Relaxed structures from a DFT study of an adatom of Ge on free-standing monolayer GeSe (puckered)

They can include metastable forms and reference structures, such as a clean host or a free molecule. Learned potentials proposed many of the starting structures, and made any amorphous part.

A slab (Ge51Se50), relaxed in rev-vdW-DF2:
101
Lattice="19.7983 0 0 0 21.4263 0 0 0 19" pbc="T T F"
Ge 19.784 4.275 7.398
Se 1.984 11.164 7.447
Se 5.992 11.177 7.427
Se 5.944 15.416 7.429
Se 9.882 15.416 7.443
Se 5.962 6.839 7.548
Se 2.065 7.005 7.537
Ge 4.063 8.716 7.524
Se 9.932 11.118 7.471
Se 13.854 11.139 7.499
Se 17.804 11.158 7.494
Ge 4.004 12.911 7.504
Ge 7.996 12.934 7.512
Ge 11.868 12.9 7.532
Ge 19.793 12.916 7.531
Se 1.982 15.415 7.467
Se 13.846 15.437 7.488
Se 17.804 15.429 7.491
Ge 3.969 17.163 7.538
Ge 7.927 17.172 7.533
Se 9.868 19.749 7.547
Se 13.822 19.68 7.514
Ge 11.865 0.045 7.646
Ge 7.916 0.089 7.641
Se 5.909 2.614 7.604
Se 9.923 2.572 7.622
Se 9.927 6.808 7.574
Se 13.885 6.815 7.63
Se 17.806 6.918 7.619
Ge 7.962 8.585 7.56
Ge 11.908 8.571 7.604
Ge 15.809 8.634 7.612
Ge 0.026 8.695 7.598
Ge 15.822 12.913 7.555
Ge 11.882 17.221 7.58
Ge 15.806 17.191 7.588
Ge 19.789 17.173 7.578
Se 1.993 19.691 7.563
Se 5.923 19.744 7.574
Se 17.799 19.658 7.571
Ge 15.793 0.02 7.742
Ge 3.963 0.051 7.655
Se 13.943 2.548 7.744
Se 1.902 2.574 7.676
Ge 7.946 4.343 7.657
Ge 11.957 4.299 7.717
Ge 3.952 4.382 7.65
Ge 19.761 21.379 7.685
Ge 15.945 4.289 7.825
Se 17.981 2.595 8.068
Se 0.132 5.12 9.823
Ge 6.019 10.847 9.949
Se 4.029 9.113 10.041
Ge 9.905 10.783 9.997
Ge 13.827 10.801 10.019
Ge 17.831 10.834 10.018
Ge 2.03 10.857 9.974
Se 3.985 13.279 10.025
Se 7.95 13.297 10.027
Se 11.874 13.292 10.05
Ge 1.998 15.028 9.983
Ge 5.972 15.032 9.953
Ge 17.814 15.046 10.007
Ge 9.934 15.087 9.968
Ge 13.838 15.058 10.006
Ge 1.795 1.932 10.076
Ge 9.9 2.177 10.134
Ge 5.949 2.253 10.119
Se 3.951 4.791 10.139
Ge 5.96 6.507 10.077
Ge 9.924 6.473 10.103
Ge 2.162 6.747 10.055
Ge 17.709 6.692 10.135
Se 7.941 9.032 10.06
Se 11.881 9.027 10.11
Se 0.031 9.106 10.101
Se 15.839 9.053 10.13
Se 0.003 13.282 10.054
Se 15.824 13.301 10.071
Se 0.016 17.488 10.108
Se 4 17.481 10.07
Se 7.893 17.533 10.063
Se 11.817 17.52 10.08
Se 15.812 17.518 10.116
Ge 2.014 19.213 10.069
Ge 17.791 19.226 10.077
Ge 5.939 19.282 10.074
Ge 9.901 19.271 10.06
Ge 13.918 19.411 10.056
Se 15.705 0.147 10.247
Se 11.839 0.362 10.181
Se 3.923 0.469 10.2
Se 7.883 0.455 10.16
Ge 13.89 2.012 10.246
Se 7.924 4.722 10.172
Se 11.889 4.72 10.219
Ge 13.856 6.503 10.163
Se 0.048 0.114 10.265
Se 15.876 4.801 10.297
Ge 18.182 2.113 10.587
Ge 0.437 3.444 11.602

A slab (Ge51Se50, charge -1, net moment 1 μB), relaxed in rev-vdW-DF2:
101
Lattice="19.7983 0 0 0 21.4263 0 0 0 19" pbc="T T F"
Se 9.899 11.101 7.334
Ge 0 21.39 7.348
Se 9.899 6.821 7.392
Se 1.986 6.877 7.41
Se 5.968 6.871 7.393
Se 13.83 6.871 7.393
Se 17.813 6.876 7.41
Se 1.982 11.149 7.446
Se 5.93 11.136 7.384
Se 13.868 11.135 7.384
Se 17.817 11.149 7.446
Se 2.044 2.683 7.535
Se 17.754 2.684 7.534
Ge 7.924 4.262 7.54
Ge 11.874 4.262 7.54
Ge 4.039 4.386 7.523
Ge 15.76 4.387 7.522
Ge 0 8.636 7.489
Ge 3.994 8.626 7.479
Ge 7.972 8.634 7.456
Ge 11.826 8.634 7.456
Ge 15.804 8.626 7.479
Ge 7.915 12.894 7.502
Ge 11.883 12.893 7.501
Se 5.958 15.403 7.488
Se 9.899 15.429 7.491
Se 13.84 15.402 7.487
Se 5.935 2.519 7.566
Se 9.899 2.492 7.55
Se 13.863 2.52 7.566
Ge 0.001 4.402 7.551
Ge 0 12.915 7.595
Ge 3.975 12.904 7.55
Ge 15.823 12.904 7.551
Se 1.981 15.4 7.604
Se 17.817 15.399 7.603
Ge 7.928 17.173 7.618
Ge 11.871 17.173 7.618
Se 9.9 19.7 7.614
Ge 3.867 0.002 7.745
Ge 7.869 -0.002 7.694
Ge 11.93 0 7.694
Ge 15.933 0.002 7.744
Se 5.865 19.68 7.705
Se 13.934 19.682 7.704
Ge 3.982 17.164 7.755
Ge 15.816 17.163 7.753
Ge -0.001 17.128 7.868
Se 1.839 19.721 7.941
Se 17.96 19.721 7.943
Se 0.001 0.892 9.75
Ge 9.899 6.506 9.92
Ge 2.006 6.565 9.934
Ge 6.003 6.551 9.915
Ge 13.795 6.551 9.915
Ge 17.792 6.564 9.934
Ge 5.977 10.757 9.905
Ge 9.899 10.832 9.866
Ge 13.822 10.757 9.905
Se 4.004 4.813 10.034
Se 7.933 4.752 10.031
Se 11.865 4.752 10.031
Se 15.794 4.812 10.034
Se 0 8.997 10.012
Se 3.98 8.997 9.995
Se 7.941 9.006 9.964
Se 11.857 9.006 9.965
Se 15.819 8.997 9.995
Ge 1.993 10.752 9.954
Ge 17.806 10.752 9.954
Se 7.944 13.177 10.008
Se 11.855 13.176 10.007
Ge 9.9 14.903 10
Ge 5.892 15.081 10.019
Ge 13.907 15.081 10.019
Ge 5.937 2.208 10.099
Ge 9.9 2.172 10.082
Ge 13.861 2.208 10.098
Ge 2.109 2.441 10.06
Ge 17.691 2.441 10.058
Se 0 4.832 10.05
Se 0 13.189 10.124
Se 4.009 13.196 10.077
Se 15.789 13.195 10.077
Ge 2.022 14.937 10.1
Ge 17.776 14.937 10.099
Se 7.952 17.495 10.15
Se 11.848 17.497 10.15
Ge 9.899 19.288 10.118
Se 7.912 0.429 10.191
Se 11.886 0.429 10.191
Se 3.921 0.515 10.216
Se 15.879 0.516 10.215
Ge 5.924 19.164 10.211
Ge 13.877 19.164 10.209
Se 4.102 17.291 10.266
Se 15.697 17.289 10.264
Se -0.001 17.195 10.442
Ge 1.672 19.209 10.458
Ge 18.125 19.211 10.46
Ge 0.002 20.78 11.666

A slab (Ge51Se50, charge -2), relaxed in r2SCAN+rVV10:
101
Lattice="18.8253 0 0 0 23.1651 0 0 0 19" pbc="T T F"
Ge 0.087 0.295 7.463
Se 17.148 21.728 7.718
Ge 3.875 0.006 7.976
Ge 14.917 4.739 8.012
Ge 3.865 4.786 8.046
Ge 18.79 4.764 7.976
Ge 0.21 18.304 8.036
Se 1.822 21.718 7.998
Ge 14.968 23.06 7.966
Se 1.934 3.089 8.082
Se 16.838 3.06 8.052
Ge 11.253 4.59 8.075
Ge 7.62 4.654 8.076
Se 1.848 7.525 8.146
Ge 3.768 9.26 8.084
Ge 15.027 9.315 8.119
Ge 18.806 9.284 8.089
Se 9.452 12.054 8.137
Se 9.411 2.831 8.246
Se 13.143 2.901 8.196
Se 5.706 3 8.186
Se 5.678 7.565 8.153
Se 13.151 7.592 8.215
Se 16.915 7.563 8.157
Se 9.467 7.655 8.227
Ge 7.573 9.381 8.174
Ge 11.315 9.413 8.167
Ge 7.523 13.747 8.154
Ge 3.815 13.839 8.235
Se 1.979 16.491 8.241
Ge 11.28 18.278 8.24
Ge 11.397 22.924 8.211
Ge 7.449 22.965 8.179
Se 5.608 12.01 8.253
Se 1.877 12.162 8.274
Se 16.917 12.185 8.33
Se 13.271 12.278 8.31
Ge 18.813 13.897 8.254
Ge 11.335 13.975 8.302
Ge 15.103 14.043 8.311
Se 5.699 16.667 8.268
Ge 7.59 18.37 8.255
Se 9.404 21.323 8.344
Se 13.166 16.689 8.398
Ge 3.773 18.352 8.426
Se 5.529 21.274 8.406
Se 9.368 16.579 8.452
Se 16.996 16.908 8.521
Se 13.28 21.181 8.497
Ge 15.472 18.974 8.932
Se 18.778 0.885 9.97
Ge 17.252 20.616 10.021
Se 15.13 0.565 10.39
Se 3.738 0.715 10.414
Se 18.789 5.227 10.438
Se 0.362 19.044 10.402
Ge 16.836 2.447 10.487
Ge 1.929 2.49 10.513
Se 11.287 5.224 10.509
Se 3.786 5.28 10.502
Se 7.575 5.298 10.513
Se 15.024 5.258 10.475
Se 3.72 9.728 10.546
Ge 1.893 21.089 10.461
Se 11.319 0.542 10.6
Se 7.484 0.567 10.58
Ge 13.217 2.252 10.637
Ge 5.665 2.372 10.631
Ge 1.86 6.966 10.594
Ge 5.695 7.039 10.601
Ge 13.141 6.978 10.644
Ge 16.914 6.969 10.599
Se 7.545 9.81 10.619
Se 15.069 9.808 10.575
Se 18.817 9.797 10.555
Se 11.341 9.953 10.612
Ge 9.451 11.757 10.619
Se 7.47 14.166 10.601
Ge 9.41 2.25 10.695
Ge 9.456 7.011 10.657
Ge 1.887 11.501 10.701
Ge 5.64 11.47 10.708
Ge 16.941 11.537 10.742
Ge 13.232 11.63 10.738
Se 0.02 14.344 10.707
Se 3.81 14.402 10.694
Ge 1.91 16.098 10.723
Se 7.505 19.041 10.694
Se 11.164 18.979 10.7
Se 11.224 14.149 10.761
Se 15.119 14.592 10.78
Ge 5.652 16.206 10.755
Ge 13.209 16.382 10.833
Ge 9.358 20.748 10.801
Ge 9.349 15.837 10.886
Ge 17.07 16.197 10.933
Se 3.907 18.495 10.892
Ge 5.392 20.53 10.874
Ge 13.125 20.527 11.028
Se 14.773 18.6 11.279
Ge 18.616 22.145 11.537

A slab (Ge51Se50, charge -2), relaxed in rev-vdW-DF2:
101
Lattice="19.7983 0 0 0 21.4263 0 0 0 19" pbc="T T F"
Se 17.928 20.237 7.481
Ge 0.28 0.162 7.604
Se 17.744 2.813 7.913
Ge 15.745 0.203 8.024
Se 9.898 2.527 8.123
Se 5.952 2.567 8.131
Se 13.82 2.644 8.052
Se 2.062 2.768 8.093
Ge 0.026 4.502 8.118
Ge 15.736 4.496 8.08
Se 1.996 6.944 8.109
Se 5.968 6.912 8.104
Se 9.92 6.88 8.088
Se 13.837 6.96 8.087
Se 17.813 6.958 8.093
Ge 7.94 4.303 8.164
Ge 4.074 4.449 8.19
Ge 11.818 4.365 8.165
Ge 11.826 8.693 8.233
Se 5.961 11.111 8.157
Se 9.929 11.122 8.165
Se 13.877 11.181 8.243
Se 9.909 19.662 8.233
Ge 3.896 21.334 8.219
Ge 11.965 21.347 8.243
Ge 0.014 8.71 8.271
Ge 4.026 8.682 8.252
Ge 7.972 8.711 8.251
Ge 15.812 8.716 8.257
Se 1.978 11.157 8.267
Se 17.831 11.185 8.296
Ge 7.933 12.866 8.316
Se 5.994 15.321 8.278
Se 9.915 15.364 8.29
Ge 7.94 17.102 8.344
Se 1.85 19.64 8.311
Se 5.902 19.63 8.283
Se 13.976 19.615 8.312
Ge 7.895 21.4 8.267
Ge 3.966 12.929 8.417
Ge 11.934 12.987 8.394
Se 2.042 15.316 8.406
Se 13.871 15.371 8.373
Ge 11.937 17.088 8.357
Ge 0.036 12.945 8.487
Ge 15.828 12.951 8.453
Se 17.829 15.325 8.495
Ge 3.987 17.082 8.451
Ge 19.725 17.097 8.768
Ge 16.129 17.314 8.78
Ge 18.062 19.016 9.629
Se 19.74 0.784 10.075
Ge 17.727 2.424 10.407
Se 15.937 0.508 10.511
Ge 5.921 2.203 10.646
Ge 9.925 2.184 10.641
Ge 13.92 2.217 10.564
Ge 2.067 2.357 10.589
Se 15.808 4.781 10.617
Se 19.792 4.797 10.637
Ge 2.004 6.53 10.615
Ge 6.029 6.545 10.613
Ge 9.882 6.517 10.603
Ge 13.809 6.52 10.589
Ge 17.796 6.541 10.596
Se 3.908 0.488 10.685
Se 11.922 0.455 10.715
Se 7.938 4.725 10.67
Se 11.874 4.732 10.667
Se 3.998 4.771 10.708
Ge 13.826 10.75 10.743
Ge 5.948 10.783 10.684
Ge 9.933 10.778 10.678
Se 7.916 0.446 10.753
Se 7.963 8.929 10.755
Se 0.007 8.97 10.805
Se 3.986 8.966 10.778
Se 11.884 8.971 10.764
Se 15.828 8.981 10.788
Ge 2.017 10.731 10.767
Ge 17.818 10.744 10.787
Se 7.933 13.189 10.841
Ge 9.907 14.908 10.81
Ge 5.916 14.966 10.812
Se 7.946 17.551 10.848
Ge 5.906 19.213 10.81
Ge 9.898 19.335 10.751
Se 4.124 13.045 10.921
Se 11.811 13.142 10.903
Ge 2.03 15.057 10.935
Ge 13.926 15.134 10.886
Se 4.041 17.403 10.934
Se 11.849 17.56 10.865
Ge 13.891 19.209 10.873
Ge 1.593 19.254 10.895
Se 0.046 13.188 11.016
Se 15.81 13.21 10.984
Ge 17.828 14.913 11.011
Se 15.645 17.295 11.237
Se 0.23 17.042 11.278
Ge 19.045 20.27 11.519
